Relaxed structures: NaLa2FeO6

One point defect at a time was put into NaLa2FeO6: La vacancy; Fe-on-La antisite; H interstitial. The perfect cell has 30 atoms. Its lattice was held, and the atoms relaxed.

NaLa2FeO6 (R-3), spin-polarized, relaxed in r2SCAN:
{"group": "R-3", "cell": {"a": 5.673, "c": 13.186}, "sites": [["Fe", "3b", 0, 0, 0.5], ["La", "6c", 0, 0, 0.2529], ["Na", "3a", 0, 0, 0], ["O", "18f", 0.0387, 0.5971, 0.2466]]}

NaLa2FeO6 (R-3), spin-polarized, relaxed in r2SCAN+rVV10:
{"group": "R-3", "cell": {"a": 5.644, "c": 13.137}, "sites": [["Fe", "3b", 0, 0, 0.5], ["La", "6c", 0, 0, 0.2521], ["Na", "3a", 0, 0, 0], ["O", "18f", 0.0368, 0.5938, 0.2465]]}

A neutral La vacancy in NaLa2FeO6 (R-3), 30-atom cell, spin-polarized, relaxed in r2SCAN:
29
Lattice="-5.6726 0 0 2.8363 -4.9126 0 0 0 13.1858" pbc="T T T"
Na 0 0 0.09
La 0 -3.275 1.004
O -2.39 -3.04 1.055
O -4.274 -1.323 1.055
O -1.845 -0.55 1.055
Fe -2.836 -1.638 2.024
O -3.856 -2.64 3.192
O -1.458 -2.019 3.192
O -3.195 -0.253 3.192
Na 0 -3.275 4.36
La -2.836 -1.638 5.48
O 1.29 -4.541 5.686
O -1.742 -3.76 5.686
O 0.451 -1.524 5.686
Fe 0 0 6.583
O -3.28 -3.474 7.701
La 0 -3.275 7.677
O -1.024 -1.103 7.701
O -4.205 -0.335 7.701
Na -2.836 -1.638 8.777
La 0 0 9.804
O 0.417 -4.745 9.981
O -1.481 -2.901 9.981
O 1.065 -2.179 9.981
Fe 0 -3.275 10.998
La -2.836 -1.638 11.985
O -1.036 -4.371 12.073
O 1.468 -3.624 12.073
O -0.431 -1.83 12.073

A neutral La vacancy in NaLa2FeO6 (R-3), 30-atom cell, spin-polarized, relaxed in PBEsol:
29
Lattice="-5.6663 0 0 2.8331 -4.9071 0 0 0 13.021" pbc="T T T"
Na 0 0 0.183
O -2.314 -2.976 0.941
O -4.253 -1.415 0.941
O -1.932 -0.516 0.941
La 0 -3.271 1.102
Fe -2.833 -1.636 2.059
O -3.909 -2.632 3.105
O -1.433 -2.07 3.105
O -3.158 -0.206 3.105
Na 0 -3.271 4.315
La -2.833 -1.636 5.15
O 1.28 -4.572 5.665
O -1.767 -3.729 5.665
O 0.487 -1.512 5.665
Fe 0 0 6.546
La 0 -3.271 7.648
O -3.311 -3.511 7.672
O -0.97 -1.111 7.672
O -4.219 -0.285 7.672
Na -2.833 -1.636 8.647
O 0.431 -4.728 9.825
O -1.477 -2.916 9.825
O 1.046 -2.17 9.825
La 0 0 9.773
Fe 0 -3.271 10.871
O -1.06 -4.366 11.884
O 1.478 -3.642 11.884
O -0.418 -1.806 11.884
La -2.833 -1.636 11.928

A neutral La vacancy in NaLa2FeO6 (R-3), 30-atom cell, spin-polarized, relaxed in r2SCAN+rVV10:
29
Lattice="-5.644 0 0 2.822 -4.8879 0 0 0 13.1372" pbc="T T T"
Na 0 0 0.094
La 0 -3.259 1.018
O -2.384 -3.03 1.052
O -4.255 -1.308 1.052
O -1.828 -0.549 1.052
Fe -2.822 -1.629 2.025
O -3.838 -2.637 3.186
O -1.441 -2.005 3.186
O -3.187 -0.245 3.186
Na 0 -3.259 4.34
La -2.822 -1.629 5.463
O 1.286 -4.501 5.657
O -1.719 -3.751 5.657
O 0.433 -1.524 5.657
Fe 0 0 6.552
O -3.25 -3.449 7.668
La 0 -3.259 7.652
O -1.033 -1.09 7.668
O -4.184 -0.349 7.668
Na -2.822 -1.629 8.745
La 0 0 9.784
O 0.402 -4.728 9.94
O -1.474 -2.872 9.94
O 1.072 -2.176 9.94
Fe 0 -3.259 10.959
La -2.822 -1.629 11.945
O -1.049 -4.341 12.024
O 1.462 -3.626 12.024
O -0.413 -1.809 12.024

A neutral Fe-on-La antisite in NaLa2FeO6 (R-3), 30-atom cell, spin-polarized, relaxed in r2SCAN:
30
Lattice="-5.6726 0 0 2.8363 -4.9126 0 0 0 13.1858" pbc="T T T"
Na 0 0 0.229
La 0 -3.275 0.976
O -2.254 -2.946 1.061
O -4.261 -1.488 1.061
O -1.994 -0.479 1.061
Fe -2.836 -1.638 2.154
O -3.465 -3.093 3.293
O -1.262 -1.454 3.293
O -3.782 -0.366 3.293
Fe 0 0 3.895
Na 0 -3.275 4.196
La -2.836 -1.638 5.344
O 1.381 -4.542 5.507
O -1.788 -3.838 5.507
O 0.406 -1.445 5.507
Fe 0 0 6.629
O -3.271 -3.469 7.639
O -1.033 -1.099 7.639
O -4.205 -0.345 7.639
La 0 -3.275 7.705
Na -2.836 -1.638 8.765
O 0.43 -4.722 9.913
O -1.468 -2.924 9.913
O 1.038 -2.179 9.913
La 0 0 9.934
Fe 0 -3.275 10.967
O -1.079 -4.363 12.017
O 1.482 -3.666 12.017
O -0.403 -1.796 12.017
La -2.836 -1.638 12.108

A neutral Fe-on-La antisite in NaLa2FeO6 (R-3), 30-atom cell, spin-polarized, relaxed in PBEsol:
30
Lattice="-5.6663 0 0 2.8331 -4.9071 0 0 0 13.021" pbc="T T T"
Na 0 0 0.25
La 0 -3.271 0.9
O -2.233 -2.932 1.032
O -4.256 -1.507 1.032
O -2.01 -0.468 1.032
Fe -2.833 -1.636 2.122
O -3.423 -3.101 3.264
O -1.269 -1.414 3.264
O -3.807 -0.392 3.264
Fe 0 0 3.857
Na 0 -3.271 4.122
La -2.833 -1.636 5.275
O 1.364 -4.55 5.458
O -1.789 -3.813 5.458
O 0.425 -1.451 5.458
Fe 0 0 6.563
O -3.291 -3.476 7.572
La 0 -3.271 7.596
O -1.011 -1.113 7.572
O -4.197 -0.319 7.572
Na -2.833 -1.636 8.654
O 0.45 -4.71 9.775
O -1.471 -2.942 9.775
O 1.021 -2.162 9.775
La 0 0 9.801
Fe 0 -3.271 10.811
O -1.065 -4.375 11.867
O 1.488 -3.642 11.867
O -0.423 -1.797 11.867
La -2.833 -1.636 11.951

A neutral Fe-on-La antisite in NaLa2FeO6 (R-3), 30-atom cell, spin-polarized, relaxed in r2SCAN+rVV10:
30
Lattice="-5.644 0 0 2.822 -4.8879 0 0 0 13.1372" pbc="T T T"
Na 0 0 0.221
La 0 -3.259 0.996
O -2.254 -2.941 1.055
O -4.242 -1.465 1.055
O -1.97 -0.482 1.055
Fe -2.822 -1.629 2.145
O -3.464 -3.077 3.277
O -1.248 -1.461 3.277
O -3.755 -0.35 3.277
Fe 0 0 3.867
Na 0 -3.259 4.178
La -2.822 -1.629 5.341
O 1.371 -4.504 5.485
O -1.764 -3.823 5.485
O 0.393 -1.448 5.485
Fe 0 0 6.6
O -3.241 -3.441 7.607
O -1.043 -1.086 7.607
O -4.182 -0.361 7.607
La 0 -3.259 7.67
Na -2.822 -1.629 8.735
O 0.414 -4.707 9.879
O -1.461 -2.893 9.879
O 1.047 -2.176 9.879
La 0 0 9.903
Fe 0 -3.259 10.933
O -1.088 -4.333 11.978
O 1.475 -3.663 11.978
O -0.387 -1.779 11.978
La -2.822 -1.629 12.054

A neutral H interstitial in NaLa2FeO6 (R-3), 30-atom cell, spin-polarized, relaxed in r2SCAN:
31
Lattice="-5.6726 0 0 2.8363 -4.9126 0 0 0 13.1858" pbc="T T T"
Na -2.773 -4.853 0.026
La 0.068 -3.221 1.076
O -4.215 -1.274 1.128
O -1.694 -0.497 1.22
O -2.318 -3.085 1.313
Fe -2.789 -1.545 2.271
La -2.809 -4.72 3.214
O -3.29 -0.067 3.19
O -3.87 -2.614 3.343
O -1.319 -1.812 3.464
Na 0.013 -3.362 4.416
H -0.403 -1.537 4.916
O -1.898 -3.805 5.512
La -2.906 -1.613 5.54
O 0.298 -1.51 5.603
O 1.242 -4.555 5.69
Fe 2.774 -4.819 6.68
O -4.175 -0.315 7.637
O -3.257 -3.364 7.683
La -0.014 -3.267 7.817
O -1.002 -1.037 7.776
Na -2.828 -1.586 8.855
La -2.823 -4.889 9.893
O 0.453 -4.691 10.009
O -1.462 -2.905 10.007
O 1.049 -2.138 9.972
Fe 0.032 -3.225 11.044
O -0.966 -4.312 12.136
O 1.527 -3.554 12.096
O -0.4 -1.758 12.08
La -2.79 -1.581 12.179

A neutral H interstitial in NaLa2FeO6 (R-3), 30-atom cell, spin-polarized, relaxed in PBEsol:
31
Lattice="-5.6663 0 0 2.8331 -4.9071 0 0 0 13.021" pbc="T T T"
Na -2.757 -4.849 0.03
La 0.085 -3.224 1.025
O -4.19 -1.29 1.103
O -1.689 -0.482 1.217
O -2.277 -3.076 1.297
Fe -2.778 -1.55 2.244
La -2.804 -4.711 3.176
O -3.315 -0.103 3.191
O -3.86 -2.636 3.305
O -1.319 -1.79 3.459
Na 0.008 -3.363 4.365
H -0.448 -1.529 4.82
O -1.937 -3.773 5.414
La -2.935 -1.61 5.436
O 0.286 -1.485 5.51
O 1.236 -4.563 5.639
Fe 2.763 -4.804 6.602
O -4.17 -0.309 7.497
O -3.256 -3.372 7.603
O -0.969 -1.042 7.716
La -0.015 -3.247 7.763
Na -2.826 -1.576 8.739
La -2.826 -4.884 9.801
O 1.033 -2.113 9.828
O 0.472 -4.679 9.863
O -1.47 -2.925 9.871
Fe 0.037 -3.222 10.903
O 1.55 -3.537 11.94
O -0.411 -1.761 11.943
O -0.938 -4.33 11.995
La -2.776 -1.584 12.021

A neutral H interstitial in NaLa2FeO6 (R-3), 30-atom cell, spin-polarized, relaxed in r2SCAN+rVV10:
31
Lattice="-5.644 0 0 2.822 -4.8879 0 0 0 13.1372" pbc="T T T"
Na -2.756 -4.83 0.03
La 0.066 -3.205 1.071
O -4.184 -1.256 1.119
O -1.669 -0.519 1.212
O -2.32 -3.08 1.311
Fe -2.773 -1.533 2.26
La -2.793 -4.686 3.228
O -3.26 -0.044 3.16
O -3.864 -2.574 3.332
O -1.324 -1.816 3.449
Na 0.012 -3.338 4.397
H -0.423 -1.533 4.893
O -1.868 -3.785 5.494
La -2.893 -1.601 5.572
O 0.288 -1.501 5.57
O 1.231 -4.517 5.659
Fe 2.761 -4.802 6.648
O -4.151 -0.336 7.617
O -3.231 -3.339 7.657
O -1.023 -1.039 7.73
La -0.015 -3.255 7.776
Na -2.812 -1.582 8.828
La -2.806 -4.863 9.846
O 1.062 -2.135 9.945
O 0.437 -4.678 9.975
O -1.456 -2.87 9.98
Fe 0.034 -3.21 11.006
O -0.381 -1.747 12.045
O -0.97 -4.287 12.095
O 1.523 -3.556 12.054
La -2.774 -1.578 12.103
